Relaxed structures: P63mc MgTe(11-20) on P-31m PbSb2O6(10-12)

2 cells of MgTe(11-20) on 2 of PbSb2O6(10-12), with [1-10-1] along [1-210]; the film is strained by +1.1% and −4.7% in the plane and +2.0% along its normal. The learned potential PET-MAD placed the film on the substrate, for up to three pairs of terminations. DFT then relaxed up to 6 Å on each side of the interface, with the rest of the substrate held and the rest of the film rigid, and the same atoms of each slab alone.

The interface (32 Mg, 96 O, 16 Pb, 32 Sb and 32 Te atoms), relaxed in r2SCAN+rVV10:
208
Lattice="10.6265 0 0 0 10.6449 0 0 0 50.4" pbc="T T F"
O 3.21 9.744 7.276
O 8.523 9.744 7.276
O 2.01 6.441 7.355
O 7.324 6.441 7.355
Sb 2.952 7.926 7.947
Sb 8.265 7.926 7.947
O 1.049 0.903 8.079
O 6.362 0.903 8.079
Pb 2.6 4.227 8.41
Pb 7.914 4.227 8.41
O 3.675 1.866 8.649
O 8.988 1.866 8.649
O 4.58 7.273 8.556
O 9.893 7.273 8.556
Sb 2.655 0.141 8.913
Sb 7.968 0.141 8.913
O 2.054 8.884 9.402
O 7.368 8.884 9.402
O 0.671 3.404 9.552
O 5.984 3.404 9.552
Sb 0.031 1.456 9.67
Sb 5.344 1.456 9.67
O 4.318 10.419 9.967
O 9.632 10.419 9.967
O 3.611 4.772 10.483
O 8.925 4.772 10.483
O 1.678 0.772 10.573
O 6.992 0.772 10.573
Pb 5.303 8.169 10.571
Pb 10.616 8.169 10.571
O 1.007 5.769 11.04
O 6.32 5.769 11.04
Sb 0 4.079 11.337
Sb 5.313 4.079 11.337
O 4.684 2.213 11.421
O 9.997 2.213 11.421
O 3.29 7.26 11.94
O 8.603 7.26 11.94
Sb 2.641 5.4 12.141
Sb 7.954 5.4 12.141
O 1.64 3.695 12.412
O 6.953 3.695 12.412
O 1.008 8.787 12.819
O 6.321 8.787 12.819
Pb 2.657 1.4 12.898
Pb 7.97 1.4 12.898
O 4.305 4.657 12.977
O 9.619 4.657 12.977
O 3.664 9.747 13.377
O 8.978 9.747 13.377
Sb 2.657 8.048 13.669
Sb 7.97 8.048 13.669
O 2.016 6.166 13.855
O 7.329 6.166 13.855
O 0.641 0.611 14.254
O 5.954 0.611 14.254
Sb 0 9.374 14.44
Sb 5.313 9.374 14.44
O 4.305 7.675 14.732
O 9.619 7.675 14.732
O 3.664 2.12 15.132
O 8.978 2.12 15.132
Pb 0 5.378 15.211
Pb 5.313 5.378 15.211
O 1.649 8.635 15.29
O 6.962 8.635 15.29
O 1.008 3.08 15.69
O 6.321 3.08 15.69
Sb 0 1.381 15.982
Sb 5.313 1.381 15.982
O 4.672 10.144 16.167
O 9.986 10.144 16.167
O 3.298 4.589 16.567
O 8.611 4.589 16.567
Sb 2.657 2.707 16.753
Sb 7.97 2.707 16.753
O 1.649 1.008 17.045
O 6.962 1.008 17.045
O 1.008 6.099 17.444
O 6.321 6.099 17.444
Pb 2.657 9.356 17.523
Pb 7.97 9.356 17.523
O 4.305 1.968 17.603
O 9.619 1.968 17.603
O 3.664 7.058 18.002
O 8.978 7.058 18.002
Sb 2.657 5.359 18.294
Sb 7.97 5.359 18.294
O 2.016 3.477 18.48
O 7.329 3.477 18.48
O 0.641 8.567 18.88
O 5.954 8.567 18.88
Sb 0 6.685 19.065
Sb 5.313 6.685 19.065
O 4.305 4.986 19.357
O 9.619 4.986 19.357
Pb 0 2.689 19.836
Pb 5.313 2.689 19.836
O 3.664 10.077 19.757
O 8.978 10.077 19.757
O 1.649 5.946 19.915
O 6.962 5.946 19.915
O 1.011 0.371 20.311
O 6.324 0.373 20.325
Sb 5.3 9.332 20.606
Sb 10.62 9.331 20.596
O 4.666 7.448 20.79
O 9.951 7.456 20.774
O 3.315 1.862 21.184
O 8.637 1.859 21.199
Sb 2.65 10.636 21.383
Sb 7.966 10.632 21.381
O 1.64 8.934 21.658
O 6.952 8.934 21.67
O 0.974 3.396 22.04
O 6.308 3.407 22.025
Pb 8.015 6.713 22.152
O 4.282 9.874 22.227
O 9.603 9.874 22.217
Pb 2.765 6.808 22.33
O 3.681 4.342 22.449
O 8.993 4.349 22.472
Sb 2.641 2.679 22.852
Sb 7.962 2.681 22.862
O 1.931 0.811 23.056
O 7.284 0.8 23.08
O 5.947 5.937 23.478
O 0.608 5.954 23.45
Sb 5.288 4.051 23.601
Sb 10.611 4.068 23.621
O 4.229 2.392 24.054
O 9.532 2.425 24.097
O 1.697 3.408 24.467
O 6.997 3.382 24.465
Pb 0.024 10.458 24.546
Pb 5.492 10.514 24.612
O 3.793 7.57 24.752
O 1.109 8.391 24.895
O 9.096 7.585 24.963
O 4.44 4.764 25.205
Sb 0.119 6.734 25.216
Sb 5.398 6.7 25.237
O 6.391 8.377 25.151
O 9.834 4.788 25.266
Mg 3.145 3.406 25.92
Mg 8.477 3.418 25.921
Mg 2.694 8.526 26.052
Mg 7.976 8.442 26.28
Te 2.199 0.625 26.509
Te 7.613 0.704 26.682
Te 6.884 5.563 27.218
Te 1.883 5.954 27.155
Te 4.549 8.916 28.712
Mg 5.737 0.822 28.798
Te 3.972 3.065 28.802
Te 9.743 3.446 28.788
Te 9.284 8.314 28.904
Mg 1.462 1.805 28.95
Mg 0.084 5.972 29.31
Mg 6.711 7.359 29.391
Te 1.248 0.242 31.245
Te 7.186 0.897 31.226
Mg 8.434 3.354 31.239
Mg 4.009 4.378 31.24
Mg 3.175 8.842 31.164
Te 1.985 6.316 31.303
Mg 9.345 9.771 31.278
Te 6.56 5.459 31.367
Mg 5.757 0.859 33.59
Mg 1.315 1.73 33.588
Te 3.825 2.866 33.589
Te 9.94 3.67 33.589
Mg 0.444 6.182 33.59
Mg 6.628 7.052 33.588
Te 9.138 8.189 33.589
Te 4.627 8.993 33.589
Te 1.168 0.205 35.912
Te 7.283 1.009 35.913
Mg 8.414 3.52 35.913
Mg 3.971 4.391 35.911
Te 6.481 5.527 35.912
Te 1.97 6.332 35.913
Mg 3.101 8.843 35.913
Mg 9.284 9.713 35.911
Mg 5.757 0.859 38.236
Mg 1.315 1.73 38.234
Te 3.825 2.866 38.236
Te 9.94 3.67 38.236
Mg 0.444 6.182 38.236
Mg 6.628 7.052 38.234
Te 9.138 8.189 38.236
Te 4.627 8.993 38.236
Te 1.205 0.215 40.554
Te 7.279 0.976 40.551
Mg 8.472 3.491 40.636
Mg 4.008 4.341 40.63
Te 6.519 5.538 40.554
Te 1.966 6.298 40.551
Mg 3.159 8.813 40.636
Mg 9.321 9.663 40.63
Mg 5.193 0.804 42.364
Mg 1.382 2.305 42.364
Mg 10.506 6.126 42.364
Mg 6.695 7.628 42.364
Te 3.876 3.063 43.079
Te 9.753 3.628 43.08
Te 9.189 8.385 43.079
Te 4.44 8.951 43.08

The strained slab of P63mc MgTe(11-20) alone (32 Mg and 32 Te atoms), relaxed in r2SCAN+rVV10:
64
Lattice="10.6265 0 0 0 10.6449 0 0 0 30.24" pbc="T T F"
Te 1.175 0.417 6.786
Te 7.055 0.987 6.791
Te 6.488 5.739 6.786
Te 1.742 6.31 6.791
Mg 7.799 3.485 7.524
Mg 3.993 4.996 7.528
Mg 2.485 8.807 7.524
Mg 9.306 10.318 7.528
Mg 5.751 0.838 9.219
Mg 1.321 1.721 9.218
Mg 0.438 6.161 9.219
Mg 6.635 7.043 9.218
Te 3.832 2.911 9.343
Te 9.88 3.645 9.345
Te 9.145 8.234 9.343
Te 4.567 8.968 9.345
Te 1.163 0.242 11.61
Te 7.227 0.995 11.614
Te 6.476 5.564 11.61
Te 1.913 6.318 11.614
Mg 8.369 3.514 11.676
Mg 3.959 4.42 11.678
Mg 3.055 8.836 11.676
Mg 9.273 9.743 11.678
Mg 5.741 0.856 13.963
Mg 1.298 1.726 13.961
Te 3.808 2.863 13.963
Te 9.924 3.667 13.963
Mg 0.427 6.178 13.963
Mg 6.611 7.048 13.961
Te 9.121 8.185 13.963
Te 4.61 8.989 13.963
Te 1.152 0.202 16.286
Te 7.267 1.006 16.286
Mg 8.397 3.517 16.287
Mg 3.954 4.387 16.285
Te 6.465 5.524 16.286
Te 1.954 6.328 16.286
Mg 3.084 8.839 16.287
Mg 9.268 9.71 16.285
Mg 5.741 0.856 18.61
Mg 1.298 1.726 18.608
Te 3.808 2.863 18.609
Te 9.924 3.667 18.61
Mg 0.427 6.178 18.61
Mg 6.611 7.048 18.608
Te 9.121 8.185 18.609
Te 4.61 8.989 18.61
Te 1.189 0.212 20.928
Te 7.263 0.972 20.925
Te 6.502 5.534 20.928
Te 1.949 6.295 20.925
Mg 8.456 3.487 21.009
Mg 3.991 4.337 21.003
Mg 3.142 8.81 21.009
Mg 9.305 9.66 21.003
Mg 5.176 0.8 22.738
Mg 1.365 2.302 22.737
Mg 10.489 6.123 22.738
Mg 6.678 7.625 22.737
Te 3.859 3.059 23.453
Te 9.736 3.625 23.454
Te 9.172 8.382 23.453
Te 4.423 8.947 23.454
